Relaxed structures: bilayer LiClO2

The layers stand free in vacuum.

One layer alone (2 Cl, 2 Li and 4 O atoms), relaxed in r2SCAN+rVV10:
8
Lattice="4.6697 -0.0176 0 -0.0176 4.6697 0 0 0 25.92" pbc="T T F"
Cl 2.335 -0.009 13.615
O 3.251 0.907 14.51
O 1.401 3.745 14.51
Li 0 0 15.469
Li 2.326 2.326 15.469
O 0.908 1.418 16.435
O 3.744 3.234 16.435
Cl -0.009 2.335 17.328
